Relaxed surfaces of CdSe3Ga2Sb2Mg2 (Imm2)

Miller indices refer to the conventional cell with roughly a = 4.3 Å, b = 21.4 Å, c = 6.1 Å. A slab's termination, or an adsorbate's site, needn't be the most stable one. Unless it was free, the lattice is the bulk crystal's, which may come from another functional.

A (100) slab (5 Cd, 10 Ga, 10 Mg, 10 Sb and 15 Se atoms), relaxed in r2SCAN:
50
Lattice="6.1017 0 0 0 21.4342 0 0 0 22.9622" pbc="T T F"
Sb 4.114 6.368 6.851
Sb 4.114 15.067 6.851
Se 4.561 2.199 7.137
Se 4.686 10.717 7.067
Se 4.561 19.236 7.137
Cd 5.814 0 7.743
Ga 5.52 4.376 7.695
Mg 5.732 8.505 7.651
Mg 5.732 12.929 7.651
Ga 5.52 17.058 7.695
Ga 2.944 6.44 9.242
Cd 3.23 10.717 9.228
Ga 2.944 14.994 9.242
Se 1.76 0 9.348
Mg 3.173 2.143 9.307
Se 1.586 8.568 9.325
Se 1.586 12.866 9.325
Mg 3.173 19.291 9.307
Sb 1.393 4.294 9.369
Sb 1.393 17.14 9.369
Cd 0.172 0 11.481
Se 4.634 2.141 11.481
Ga 5.909 4.346 11.481
Sb 4.38 6.486 11.481
Mg 0.145 8.615 11.481
Se 4.729 10.717 11.481
Mg 0.145 12.819 11.481
Sb 4.38 14.948 11.481
Ga 5.909 17.089 11.481
Se 4.634 19.293 11.481
Se 1.76 0 13.614
Sb 1.393 4.294 13.593
Se 1.586 8.568 13.637
Se 1.586 12.866 13.637
Sb 1.393 17.14 13.593
Mg 3.173 2.143 13.655
Ga 2.944 6.44 13.72
Cd 3.23 10.717 13.734
Ga 2.944 14.994 13.72
Mg 3.173 19.291 13.655
Cd 5.814 0 15.219
Ga 5.52 4.376 15.267
Mg 5.732 8.505 15.311
Mg 5.732 12.929 15.311
Ga 5.52 17.058 15.267
Se 4.561 2.199 15.825
Se 4.561 19.236 15.825
Se 4.686 10.717 15.895
Sb 4.114 6.368 16.111
Sb 4.114 15.067 16.111

A (010) slab (1 Cd, 2 Ga, 2 Mg, 2 Sb and 3 Se atoms), relaxed in r2SCAN with the first 2 atoms held:
10
Lattice="4.2911 0 0 0 6.1017 0 0 0 22.9799" pbc="T T F"
Mg 2.146 3.06 11.52
Se 0 4.528 11.509
Sb 0 4.406 6.979
Ga 2.146 3.083 7.695
Ga 0 5.774 9.261
Sb 2.146 1.181 9.442
Cd 0 0.038 13.707
Se 2.146 1.622 13.673
Mg 2.146 3.517 15.347
Se 0 4.683 15.905

A (152) slab (5 Cd, 10 Ga, 10 Mg, 10 Sb and 15 Se atoms), relaxed in r2SCAN with the first 10 atoms held:
50
Lattice="10.5302 0 0 3.4781 12.3894 0 0 0 23.2704" pbc="T T F"
Sb 5.998 1.308 11.492
Ga 3.366 1.361 11.524
Sb 2.481 3.836 11.521
Ga 10.38 3.783 11.492
Mg 7.038 6.177 11.727
Se 9.637 6.191 11.681
Mg 10.536 11.109 11.714
Se 13.135 11.142 11.678
Cd 3.548 8.625 11.752
Se 6.202 8.609 11.779
Sb 2.557 4.09 6.871
Sb 9.591 6.539 6.854
Se 6.115 1.357 7.329
Se 6.126 8.719 7.341
Se 13.242 11.123 7.364
Ga 10.587 4.267 7.608
Mg 3.633 1.697 7.847
Ga 7.195 6.578 7.786
Mg 3.66 8.874 7.906
Cd 10.765 11.524 7.97
Ga 3.265 4.954 9.233
Ga 6.876 2.6 9.324
Sb 9.51 2.579 9.305
Sb 5.916 5.04 9.425
Mg 10.445 7.38 9.447
Se 2.602 0.025 9.525
Mg 3.481 12.338 9.474
Se 2.529 7.379 9.601
Cd 7.014 9.89 9.551
Se 9.665 9.84 9.668
Sb 9.481 2.542 13.643
Sb 5.93 12.388 13.619
Ga 6.848 2.489 13.7
Ga 10.331 0.05 13.779
Se 6.151 4.917 13.82
Mg 3.56 4.95 13.896
Se 2.694 7.365 13.93
Mg 7.045 9.822 13.93
Se 9.665 9.925 13.871
Cd 10.566 7.363 13.959
Ga 3.621 1.599 15.282
Ga 10.699 11.571 15.4
Mg 3.79 8.999 15.524
Mg 10.789 4.025 15.555
Cd 7.359 6.481 15.564
Se 2.744 3.709 16.023
Sb 6.098 1.469 16.078
Se 6.233 8.736 16.086
Sb 13.16 11.444 16.149
Se 9.834 6.253 16.233

A (031) slab (6 Cd, 12 Ga, 12 Mg, 12 Sb and 18 Se atoms), relaxed in r2SCAN with the first 24 atoms held:
60
Lattice="8.5822 0 0 2.1455 14.0935 0 0 0 28.2998" pbc="T T F"
Ga 2.146 6.657 11.83
Ga 6.437 6.657 11.83
Sb 2.146 4.037 12.058
Sb 6.437 4.037 12.058
Sb 4.291 7.693 12.949
Sb 8.582 7.693 12.949
Mg 4.291 10.499 12.957
Mg 8.582 10.499 12.957
Cd 4.291 0.035 13.928
Cd 8.582 0.035 13.928
Se 2.146 11.444 14.08
Se 6.437 11.444 14.08
Mg 2.146 3.607 14.831
Mg 6.437 3.607 14.831
Se 2.146 1.05 15.117
Se 6.437 1.05 15.117
Ga 4.291 7.057 15.5
Ga 8.582 7.057 15.5
Se 4.291 4.568 15.94
Se 8.582 4.568 15.94
Ga 2.146 10.619 16.47
Ga 6.437 10.619 16.47
Sb 2.146 8 16.698
Sb 6.437 8 16.698
Sb 7.937 14.038 7.204
Sb 3.065 1.001 7.329
Ga 6.641 2.297 7.736
Sb 8.955 3.377 8.147
Sb 4.309 3.384 8.268
Mg 8.382 5.935 8.929
Mg 4.02 6.03 8.978
Se 6.249 7.343 9.286
Se 1.935 7.426 9.306
Mg 2.246 0.017 9.905
Cd 6.381 9.883 9.907
Cd 2.157 9.944 9.951
Mg 8.535 13.893 9.977
Se 8.54 11.216 10.442
Se 4.287 11.33 10.398
Ga 8.588 3.079 10.771
Ga 4.307 3.046 10.898
Se 8.596 0.568 11.207
Se 4.326 0.594 11.351
Sb 4.301 11.687 17.607
Sb 8.573 11.687 17.601
Mg 2.142 0.525 17.722
Mg 6.436 0.508 17.715
Cd 8.546 4.007 18.464
Cd 4.331 3.755 18.736
Se 4.295 1.156 18.83
Se 8.572 1.339 18.842
Ga 3.389 10.031 19.409
Ga 9.484 10.048 19.415
Mg 6.441 7.296 19.509
Mg 2.117 7.098 19.735
Se 2.09 4.6 19.917
Se 6.483 4.77 19.899
Se 4.289 8.237 20.61
Se 8.56 8.278 20.633
Ga 8.582 2.923 21.238
